Relaxed structures: Fm-3m SrO(100) on R-3c LaAlO3(10-14)

6 cells of SrO(100) on 2 of LaAlO3(10-14), with [011] along [20-2-1]; the film is strained by +3.8% and −2.0% in the plane and −0.3% along its normal. The learned potential PET-MAD placed the film on the substrate, for up to three pairs of terminations. DFT then relaxed up to 6 Å on each side of the interface, with the rest of the substrate held and the rest of the film rigid, and the same atoms of each slab alone.

The interface (28 Al, 28 La, 126 O and 42 Sr atoms), relaxed in r2SCAN+rVV10:
224
Lattice="0 7.5583 0 -10.6992 0 0 0 0 50.4" pbc="T T F"
O -9.023 3.75 7.294
O -3.673 3.75 7.294
O -7.03 7.53 7.297
O -1.681 7.53 7.297
La -8.033 1.843 8.244
La -2.683 1.843 8.244
La -8.016 5.625 8.244
La -2.667 5.625 8.244
O -10.662 1.844 8.268
O -5.313 1.844 8.268
O -5.384 5.625 8.266
O -0.035 5.625 8.266
Al -10.488 3.741 8.385
Al -5.138 3.741 8.385
Al -5.562 7.52 8.386
Al -0.212 7.52 8.386
O -6.793 3.704 9.395
O -1.443 3.704 9.395
O -9.258 7.483 9.4
O -3.909 7.483 9.4
O -6.54 0.001 9.896
O -1.19 0.001 9.896
O -9.511 3.781 9.894
O -4.161 3.781 9.894
La -10.692 1.851 10.999
O -8.101 1.855 10.972
La -5.343 1.851 10.999
O -2.752 1.855 10.972
Al -8.023 3.744 10.977
Al -2.673 3.744 10.977
O -7.946 5.633 10.973
La -5.358 5.63 10.999
O -2.597 5.633 10.973
La -0.008 5.63 10.999
Al -8.027 7.523 10.979
Al -2.677 7.523 10.979
O -6.571 3.674 12.191
O -1.222 3.674 12.191
O -9.477 7.453 12.193
O -4.128 7.453 12.193
O -6.819 0.045 12.459
O -1.47 0.045 12.459
O -9.23 3.824 12.46
O -3.88 3.824 12.46
O -10.549 1.861 13.653
La -8.024 1.861 13.653
O -5.199 1.861 13.653
La -2.675 1.861 13.653
Al -5.35 3.75 13.653
Al 0 3.75 13.653
La -8.024 5.64 13.653
O -5.5 5.64 13.653
La -2.675 5.64 13.653
O -0.15 5.64 13.653
Al -5.35 7.53 13.653
Al 0 7.53 13.653
O -6.762 3.647 14.913
O -1.413 3.647 14.913
O -9.287 7.427 14.913
O -3.937 7.427 14.913
O -6.612 0.081 15.063
O -1.262 0.081 15.063
O -9.437 3.861 15.063
O -4.087 3.861 15.063
O -8.175 1.868 16.323
La -5.35 1.868 16.323
O -2.825 1.868 16.323
La 0 1.868 16.323
Al -8.024 3.758 16.323
Al -2.675 3.758 16.323
O -7.874 5.647 16.323
La -5.35 5.647 16.323
O -2.524 5.647 16.323
La 0 5.647 16.323
Al -8.024 7.537 16.323
Al -2.675 7.537 16.323
O -6.612 3.655 17.583
O -1.262 3.655 17.583
O -9.437 7.434 17.583
O -4.087 7.434 17.583
O -6.762 0.089 17.733
O -1.413 0.089 17.733
O -9.287 3.868 17.733
O -3.937 3.868 17.733
O -10.549 1.875 18.993
La -8.024 1.875 18.993
O -5.199 1.875 18.993
La -2.675 1.875 18.993
Al -5.35 3.765 18.993
Al 0 3.765 18.993
La -8.024 5.654 18.993
O -5.5 5.654 18.993
La -2.675 5.654 18.993
O -0.15 5.654 18.993
Al -5.35 7.544 18.993
Al 0 7.544 18.993
O -6.82 3.678 20.192
O -1.474 3.683 20.182
O -9.227 7.486 20.192
O -3.876 7.476 20.183
O -6.561 0.07 20.493
O -1.214 0.068 20.468
O -9.489 3.826 20.496
O -4.135 3.841 20.469
La -10.67 1.89 21.639
La -5.358 1.892 21.638
La -10.673 5.675 21.649
O -7.949 5.663 21.627
La -5.394 5.665 21.645
O -8.092 1.885 21.729
O -2.753 1.884 21.7
Al -8.017 3.786 21.726
Al -2.665 3.779 21.656
O -2.588 5.664 21.669
Al -8.029 7.538 21.724
Al -2.681 7.545 21.656
O -6.499 3.747 22.744
O -1.178 3.759 22.744
O -9.545 7.522 22.744
O -4.163 7.489 22.746
O -1.48 0.022 23.262
O -3.864 3.823 23.261
O -6.842 0.006 23.368
O -9.196 3.829 23.375
Al -10.545 0 24.208
Al -5.496 3.775 24.206
Al -0.201 3.79 24.229
Al -5.141 7.544 24.227
O -5.266 1.871 24.308
O -0.01 1.914 24.323
La -2.676 1.896 24.374
O -5.348 5.669 24.395
La -2.67 5.675 24.386
O -0.064 5.675 24.377
La -8.029 1.89 24.534
La -8.006 5.669 24.863
O -9.211 0.064 25.387
O -6.825 3.683 25.388
O -1.652 3.768 25.379
O -3.695 7.554 25.384
O -7.987 5.666 27.241
Sr -9.804 0.012 27.735
Sr -6.057 0.029 27.744
O -7.987 1.875 27.669
Sr -6.166 3.746 27.724
Sr -9.906 3.727 27.758
Sr -2.603 3.775 27.813
Sr -2.663 7.544 27.812
O -0.872 1.832 27.912
O -4.395 1.93 27.906
O -4.398 5.611 27.908
O -0.865 5.7 27.915
O -9.738 3.785 30.226
O -6.225 7.531 30.223
Sr -7.981 1.878 30.265
Sr -4.407 1.901 30.342
Sr -0.861 1.857 30.346
O -6.255 3.788 30.329
Sr -4.41 5.64 30.335
Sr -7.982 5.66 30.321
Sr -0.858 5.676 30.339
O -9.712 7.529 30.336
O -2.613 3.76 30.362
O -2.654 7.556 30.356
O -7.982 1.879 32.88
O -4.415 1.879 32.88
O -0.849 1.879 32.88
Sr -9.765 3.769 32.88
Sr -6.199 3.769 32.88
Sr -2.632 3.769 32.88
O -7.982 5.658 32.88
O -4.415 5.658 32.88
O -0.849 5.658 32.88
Sr -9.765 7.548 32.88
Sr -6.199 7.548 32.88
Sr -2.632 7.548 32.88
Sr -7.982 1.879 35.446
Sr -4.415 1.879 35.446
Sr -0.849 1.879 35.446
O -9.765 3.769 35.446
O -6.199 3.769 35.446
O -2.632 3.769 35.446
Sr -7.982 5.658 35.446
Sr -4.415 5.658 35.446
Sr -0.849 5.658 35.446
O -9.765 7.548 35.446
O -6.199 7.548 35.446
O -2.632 7.548 35.446
O -7.982 1.879 38.012
O -4.415 1.879 38.012
O -0.849 1.879 38.012
Sr -9.765 3.769 38.012
Sr -6.199 3.769 38.012
Sr -2.632 3.769 38.012
O -7.982 5.658 38.012
O -4.415 5.658 38.012
O -0.849 5.658 38.012
Sr -9.765 7.548 38.012
Sr -6.199 7.548 38.012
Sr -2.632 7.548 38.012
Sr -7.98 1.881 40.578
Sr -4.414 1.881 40.578
Sr -0.848 1.881 40.578
O -9.767 3.768 40.579
O -6.201 3.768 40.579
O -2.635 3.768 40.579
Sr -7.98 5.66 40.578
Sr -4.414 5.66 40.578
Sr -0.848 5.66 40.578
O -9.767 7.548 40.579
O -6.201 7.548 40.579
O -2.635 7.548 40.579
O -7.984 1.873 43.044
O -4.418 1.873 43.044
O -0.851 1.873 43.044
O -7.984 5.652 43.044
O -4.418 5.652 43.044
O -0.851 5.652 43.044
Sr -9.766 3.769 43.11
Sr -6.2 3.769 43.11
Sr -2.633 3.769 43.11
Sr -9.766 7.548 43.11
Sr -6.2 7.548 43.11
Sr -2.633 7.548 43.11

The strained slab of Fm-3m SrO(100) alone (42 O and 42 Sr atoms), relaxed in r2SCAN+rVV10:
84
Lattice="0 7.5583 0 -10.6992 0 0 0 0 28.8" pbc="T T F"
Sr -9.759 3.77 6.748
Sr -6.192 3.77 6.748
Sr -2.626 3.77 6.748
Sr -9.759 7.549 6.748
Sr -6.192 7.549 6.748
Sr -2.626 7.549 6.748
O -7.976 1.878 6.804
O -4.41 1.878 6.804
O -0.843 1.878 6.804
O -7.976 5.657 6.804
O -4.41 5.657 6.804
O -0.843 5.657 6.804
Sr -7.976 1.881 9.278
Sr -4.409 1.881 9.278
Sr -0.843 1.881 9.278
O -9.759 3.77 9.252
O -6.192 3.77 9.252
O -2.626 3.77 9.252
Sr -7.976 5.66 9.278
Sr -4.409 5.66 9.278
Sr -0.843 5.66 9.278
O -9.759 7.549 9.252
O -6.192 7.549 9.252
O -2.626 7.549 9.252
O -7.975 1.881 11.834
O -4.408 1.881 11.834
O -0.842 1.881 11.834
Sr -9.758 3.77 11.834
Sr -6.191 3.77 11.834
Sr -2.625 3.77 11.834
O -7.975 5.66 11.834
O -4.408 5.66 11.834
O -0.842 5.66 11.834
Sr -9.758 7.549 11.834
Sr -6.191 7.549 11.834
Sr -2.625 7.549 11.834
Sr -7.975 1.881 14.4
Sr -4.408 1.881 14.4
Sr -0.842 1.881 14.4
O -9.758 3.77 14.4
O -6.191 3.77 14.4
O -2.625 3.77 14.4
Sr -7.975 5.66 14.4
Sr -4.408 5.66 14.4
Sr -0.842 5.66 14.4
O -9.758 7.549 14.4
O -6.191 7.549 14.4
O -2.625 7.549 14.4
O -7.975 1.881 16.966
O -4.408 1.881 16.966
O -0.842 1.881 16.966
Sr -9.758 3.77 16.966
Sr -6.191 3.77 16.966
Sr -2.625 3.77 16.966
O -7.975 5.66 16.966
O -4.408 5.66 16.966
O -0.842 5.66 16.966
Sr -9.758 7.549 16.966
Sr -6.191 7.549 16.966
Sr -2.625 7.549 16.966
Sr -7.973 1.882 19.532
Sr -4.407 1.882 19.532
Sr -0.841 1.882 19.532
O -9.76 3.77 19.534
O -6.194 3.77 19.534
O -2.628 3.77 19.534
Sr -7.973 5.661 19.532
Sr -4.407 5.661 19.532
Sr -0.841 5.661 19.532
O -9.76 7.549 19.534
O -6.194 7.549 19.534
O -2.628 7.549 19.534
O -7.977 1.875 21.999
O -4.411 1.875 21.999
O -0.844 1.875 21.999
O -7.977 5.654 21.999
O -4.411 5.654 21.999
O -0.844 5.654 21.999
Sr -9.759 3.77 22.065
Sr -6.193 3.77 22.065
Sr -2.626 3.77 22.065
Sr -9.759 7.549 22.065
Sr -6.193 7.549 22.065
Sr -2.626 7.549 22.065

The interface (28 Al, 28 La, 126 O and 42 Sr atoms), relaxed in r2SCAN+rVV10:
224
Lattice="0 7.5583 0 -10.6992 0 0 0 0 50.4" pbc="T T F"
O -6.368 3.742 7.251
O -1.018 3.742 7.251
O -6.383 7.544 7.295
O -1.034 7.544 7.295
O -8.215 1.871 8.159
O -2.865 1.871 8.159
O -8.096 5.635 8.219
La -5.431 5.641 8.216
O -2.747 5.635 8.219
La -0.081 5.641 8.216
La -5.407 1.87 8.252
La -0.058 1.87 8.252
Al -7.858 3.738 8.341
Al -2.508 3.738 8.341
Al -7.878 7.549 8.364
Al -2.529 7.549 8.364
O -9.45 7.492 9.44
O -4.1 7.492 9.44
O -9.392 3.794 9.517
O -4.043 3.794 9.517
O -6.826 0.053 9.834
O -1.476 0.053 9.834
O -6.765 3.668 9.767
O -1.415 3.668 9.767
O -5.439 5.645 10.938
O -0.089 5.645 10.938
O -10.573 1.863 10.977
La -8.053 1.879 11.002
O -5.223 1.863 10.977
La -2.703 1.879 11.002
Al -5.355 3.751 10.958
Al -0.006 3.751 10.958
La -8.053 5.626 10.955
La -2.703 5.626 10.955
Al -10.692 7.535 10.956
Al -5.343 7.535 10.956
O -9.265 7.44 12.198
O -3.915 7.44 12.198
O -6.688 3.67 12.312
O -1.338 3.67 12.312
O -9.368 3.849 12.301
O -4.018 3.849 12.301
O -6.576 0.06 12.419
O -1.226 0.06 12.419
O -8.175 1.868 13.632
La -5.35 1.868 13.632
O -2.825 1.868 13.632
La 0 1.868 13.632
Al -8.024 3.758 13.632
Al -2.675 3.758 13.632
O -7.874 5.647 13.632
La -5.35 5.647 13.632
O -2.524 5.647 13.632
La 0 5.647 13.632
Al -8.024 7.537 13.632
Al -2.675 7.537 13.632
O -6.612 3.655 14.892
O -1.262 3.655 14.892
O -9.437 7.434 14.892
O -4.087 7.434 14.892
O -6.762 0.089 15.042
O -1.413 0.089 15.042
O -9.287 3.868 15.042
O -3.937 3.868 15.042
O -10.549 1.875 16.302
La -8.024 1.875 16.302
O -5.199 1.875 16.302
La -2.675 1.875 16.302
Al -5.35 3.765 16.302
Al 0 3.765 16.302
La -8.024 5.654 16.302
O -5.5 5.654 16.302
La -2.675 5.654 16.302
O -0.15 5.654 16.302
Al -5.35 7.544 16.302
Al 0 7.544 16.302
O -6.762 3.662 17.562
O -1.413 3.662 17.562
O -9.287 7.441 17.562
O -3.937 7.441 17.562
O -6.612 0.096 17.712
O -1.262 0.096 17.712
O -9.437 3.875 17.712
O -4.087 3.875 17.712
O -8.175 1.882 18.972
La -5.35 1.882 18.972
O -2.825 1.882 18.972
La 0 1.882 18.972
Al -8.024 3.772 18.972
Al -2.675 3.772 18.972
O -7.874 5.662 18.972
La -5.35 5.662 18.972
O -2.524 5.662 18.972
La 0 5.662 18.972
Al -8.024 7.551 18.972
Al -2.675 7.551 18.972
O -1.229 3.635 20.197
O -6.573 3.653 20.184
O -6.671 0.118 20.282
O -1.328 0.136 20.294
O -9.353 7.455 20.337
O -3.996 7.453 20.343
O -9.26 3.879 20.431
O -3.901 3.882 20.443
La -8.044 1.876 21.533
La -2.69 1.876 21.562
O -5.499 5.664 21.584
O -0.182 5.664 21.574
O -10.523 1.891 21.694
O -5.158 1.892 21.671
Al -5.345 3.81 21.672
Al -0.016 3.814 21.67
La -8.034 5.679 21.663
La -2.723 5.683 21.727
Al -5.357 7.524 21.669
Al -0.029 7.519 21.67
O -6.839 3.628 22.745
O -1.452 0.143 22.85
O -6.786 0.16 22.803
O -1.506 3.644 22.796
O -9.517 3.942 23.221
O -9.469 7.398 23.161
O -4.108 7.436 23.194
O -4.164 3.911 23.271
Al -7.921 3.755 24.143
Al -7.907 0.023 24.157
La -5.403 1.885 24.237
La -0.049 1.888 24.248
O -8.313 1.886 24.297
Al -2.541 3.79 24.253
O -7.912 5.67 24.304
Al -2.524 7.552 24.264
O -2.971 1.883 24.476
O -2.655 5.676 24.47
La -10.615 5.67 24.859
La -5.491 5.664 24.967
O -6.584 0.124 25.402
O -1.101 0.101 25.436
O -6.589 3.651 25.374
O -1.11 3.683 25.409
O -9.636 5.662 27.018
O -5.58 5.657 27.407
Sr -7.484 0.117 27.641
Sr -7.482 3.653 27.629
Sr -0.502 0.053 27.818
Sr -0.506 3.716 27.809
Sr -3.868 0.042 27.875
O -9.315 1.886 27.85
Sr -3.869 3.727 27.878
O -5.692 1.888 27.952
O -2.224 1.885 28.097
O -2.226 5.663 28.064
Sr -9.301 1.887 30.328
O -7.532 3.843 30.289
Sr -5.739 5.663 30.336
O -7.531 7.486 30.29
Sr -5.75 1.886 30.368
O -3.993 3.785 30.383
O -0.345 3.791 30.408
Sr -9.318 5.663 30.414
Sr -2.166 5.664 30.421
O -3.993 7.543 30.381
O -0.345 7.537 30.411
Sr -2.164 1.885 30.455
O -9.307 1.885 32.938
O -5.741 1.885 32.938
O -2.175 1.885 32.938
Sr -7.524 3.775 32.938
Sr -3.958 3.775 32.938
Sr -0.391 3.775 32.938
O -9.307 5.664 32.938
O -5.741 5.664 32.938
O -2.175 5.664 32.938
Sr -7.524 7.554 32.938
Sr -3.958 7.554 32.938
Sr -0.391 7.554 32.938
Sr -9.307 1.885 35.504
Sr -5.741 1.885 35.504
Sr -2.175 1.885 35.504
O -7.524 3.775 35.504
O -3.958 3.775 35.504
O -0.391 3.775 35.504
Sr -9.307 5.664 35.504
Sr -5.741 5.664 35.504
Sr -2.175 5.664 35.504
O -7.524 7.554 35.504
O -3.958 7.554 35.504
O -0.391 7.554 35.504
O -9.307 1.885 38.069
O -5.741 1.885 38.069
O -2.175 1.885 38.069
Sr -7.524 3.775 38.069
Sr -3.958 3.775 38.069
Sr -0.391 3.775 38.069
O -9.307 5.664 38.069
O -5.741 5.664 38.069
O -2.175 5.664 38.069
Sr -7.524 7.554 38.069
Sr -3.958 7.554 38.069
Sr -0.391 7.554 38.069
Sr -9.306 1.887 40.635
Sr -5.74 1.887 40.635
Sr -2.173 1.887 40.635
O -7.527 3.774 40.637
O -3.96 3.774 40.637
O -0.394 3.774 40.637
Sr -9.306 5.666 40.635
Sr -5.74 5.666 40.635
Sr -2.173 5.666 40.635
O -7.527 7.553 40.637
O -3.96 7.553 40.637
O -0.394 7.553 40.637
O -9.31 1.879 43.102
O -5.743 1.879 43.102
O -2.177 1.879 43.102
O -9.31 5.658 43.102
O -5.743 5.658 43.102
O -2.177 5.658 43.102
Sr -7.525 3.774 43.168
Sr -3.959 3.774 43.168
Sr -0.393 3.774 43.168
Sr -7.525 7.553 43.168
Sr -3.959 7.553 43.168
Sr -0.393 7.553 43.168

The interface (28 Al, 28 La, 126 O and 42 Sr atoms), relaxed in r2SCAN+rVV10:
224
Lattice="0 7.5583 0 -10.6992 0 0 0 0 50.4" pbc="T T F"
O -7.047 3.746 7.274
O -1.698 3.746 7.274
O -9.006 7.523 7.272
O -3.656 7.523 7.272
O -10.644 1.879 8.235
La -8.034 1.887 8.239
O -5.295 1.879 8.235
La -2.684 1.887 8.239
La -8.015 5.663 8.239
O -5.403 5.656 8.237
La -2.665 5.663 8.239
O -0.053 5.656 8.237
Al -5.57 3.759 8.359
Al -0.221 3.759 8.359
Al -10.479 7.539 8.359
Al -5.129 7.539 8.359
O -6.769 0.034 9.417
O -1.42 0.034 9.417
O -9.282 3.813 9.422
O -3.932 3.813 9.422
O -6.559 3.696 9.848
O -1.21 3.696 9.848
O -9.491 7.476 9.848
O -4.142 7.476 9.848
La -10.697 1.863 10.987
O -8.128 1.865 10.965
La -5.348 1.863 10.987
O -2.779 1.865 10.965
Al -8.01 3.753 10.971
Al -2.66 3.753 10.971
O -7.919 5.645 10.964
La -5.352 5.641 10.988
O -2.57 5.645 10.964
La -0.003 5.641 10.988
Al -8.039 7.532 10.97
Al -2.69 7.532 10.97
O -6.644 0.058 12.261
O -1.294 0.058 12.261
O -9.403 3.838 12.263
O -4.054 3.838 12.263
O -6.74 3.661 12.371
O -1.391 3.661 12.371
O -9.307 7.439 12.372
O -3.958 7.439 12.372
O -10.549 1.861 13.646
La -8.024 1.861 13.646
O -5.199 1.861 13.646
La -2.675 1.861 13.646
Al -5.35 3.75 13.646
Al 0 3.75 13.646
La -8.024 5.64 13.646
O -5.5 5.64 13.646
La -2.675 5.64 13.646
O -0.15 5.64 13.646
Al -5.35 7.53 13.646
Al 0 7.53 13.646
O -6.762 3.647 14.905
O -1.413 3.647 14.905
O -9.287 7.427 14.905
O -3.937 7.427 14.905
O -6.612 0.081 15.056
O -1.262 0.081 15.056
O -9.437 3.861 15.056
O -4.087 3.861 15.056
O -8.175 1.868 16.315
La -5.35 1.868 16.315
O -2.825 1.868 16.315
La 0 1.868 16.315
Al -8.024 3.758 16.315
Al -2.675 3.758 16.315
O -7.874 5.647 16.315
La -5.35 5.647 16.315
O -2.524 5.647 16.315
La 0 5.647 16.315
Al -8.024 7.537 16.315
Al -2.675 7.537 16.315
O -6.612 3.655 17.575
O -1.262 3.655 17.575
O -9.437 7.434 17.575
O -4.087 7.434 17.575
O -6.762 0.089 17.725
O -1.413 0.089 17.725
O -9.287 3.868 17.725
O -3.937 3.868 17.725
O -10.549 1.875 18.985
La -8.024 1.875 18.985
O -5.199 1.875 18.985
La -2.675 1.875 18.985
Al -5.35 3.765 18.985
Al 0 3.765 18.985
La -8.024 5.654 18.985
O -5.5 5.654 18.985
La -2.675 5.654 18.985
O -0.15 5.654 18.985
Al -5.35 7.544 18.985
Al 0 7.544 18.985
O -6.746 0.089 20.254
O -1.395 0.092 20.263
O -9.305 3.845 20.257
O -3.956 3.832 20.264
O -6.638 3.669 20.383
O -1.282 3.668 20.404
O -9.412 7.462 20.386
O -4.071 7.478 20.41
La -5.325 1.868 21.631
La -0.01 1.873 21.633
Al -8.046 3.771 21.648
O -2.58 5.649 21.602
La -0.044 5.652 21.644
Al -7.997 7.531 21.648
O -8.122 1.87 21.704
O -2.76 1.867 21.724
Al -2.695 3.779 21.708
O -7.912 5.648 21.652
La -5.316 5.644 21.651
Al -2.649 7.522 21.709
O -1.171 0.017 22.776
O -4.17 3.803 22.778
O -9.485 3.852 22.781
O -6.55 7.557 22.777
O -6.802 3.727 23.23
O -9.239 7.467 23.23
O -1.458 3.738 23.305
O -3.875 7.468 23.323
Al -10.482 3.772 24.238
Al -5.184 3.753 24.222
Al -5.557 7.521 24.24
Al -0.155 7.538 24.22
O -5.349 1.835 24.331
O -10.599 1.885 24.31
La -8.024 1.857 24.363
La -8.015 5.635 24.384
O -5.416 5.635 24.405
O -0.02 5.642 24.427
La -2.682 1.865 24.461
La -2.658 5.649 24.897
O -1.493 0.101 25.401
O -3.84 3.672 25.4
O -9.024 3.759 25.393
O -7.017 7.55 25.389
O -2.652 5.658 27.232
Sr -0.832 0.023 27.75
Sr -4.56 0.05 27.79
O -2.65 1.884 27.774
Sr -4.466 3.745 27.756
Sr -0.731 3.722 27.782
Sr -8.027 3.776 27.831
Sr -7.966 7.543 27.831
O -9.766 1.833 27.931
O -6.231 1.929 27.933
O -6.226 5.619 27.936
O -9.766 5.706 27.932
Sr -2.646 1.885 30.302
O -0.887 3.796 30.258
O -4.406 7.531 30.26
O -7.977 0.004 30.386
Sr -9.77 1.86 30.37
Sr -6.224 1.906 30.372
O -8.017 3.761 30.383
O -4.38 3.798 30.363
Sr -6.221 5.645 30.362
Sr -9.772 5.68 30.36
Sr -2.647 5.662 30.365
O -0.915 7.527 30.359
O -9.779 1.883 32.91
O -6.213 1.883 32.91
O -2.646 1.883 32.91
Sr -7.996 3.773 32.91
Sr -4.429 3.773 32.91
Sr -0.863 3.773 32.91
O -9.779 5.663 32.91
O -6.213 5.663 32.91
O -2.646 5.663 32.91
Sr -7.996 7.552 32.91
Sr -4.429 7.552 32.91
Sr -0.863 7.552 32.91
Sr -9.779 1.883 35.475
Sr -6.213 1.883 35.475
Sr -2.646 1.883 35.475
O -7.996 3.773 35.475
O -4.429 3.773 35.475
O -0.863 3.773 35.475
Sr -9.779 5.663 35.475
Sr -6.213 5.663 35.475
Sr -2.646 5.663 35.475
O -7.996 7.552 35.475
O -4.429 7.552 35.475
O -0.863 7.552 35.475
O -9.779 1.883 38.041
O -6.213 1.883 38.041
O -2.646 1.883 38.041
Sr -7.996 3.773 38.041
Sr -4.429 3.773 38.041
Sr -0.863 3.773 38.041
O -9.779 5.663 38.041
O -6.213 5.663 38.041
O -2.646 5.663 38.041
Sr -7.996 7.552 38.041
Sr -4.429 7.552 38.041
Sr -0.863 7.552 38.041
Sr -9.778 1.885 40.607
Sr -6.211 1.885 40.607
Sr -2.645 1.885 40.607
O -7.998 3.773 40.609
O -4.432 3.773 40.609
O -0.866 3.773 40.609
Sr -9.778 5.664 40.607
Sr -6.211 5.664 40.607
Sr -2.645 5.664 40.607
O -7.998 7.552 40.609
O -4.432 7.552 40.609
O -0.866 7.552 40.609
O -9.781 1.877 43.074
O -6.215 1.877 43.074
O -2.649 1.877 43.074
Sr -7.997 3.773 43.14
Sr -4.431 3.773 43.14
Sr -0.864 3.773 43.14
O -9.781 5.657 43.074
O -6.215 5.657 43.074
O -2.649 5.657 43.074
Sr -7.997 7.552 43.14
Sr -4.431 7.552 43.14
Sr -0.864 7.552 43.14
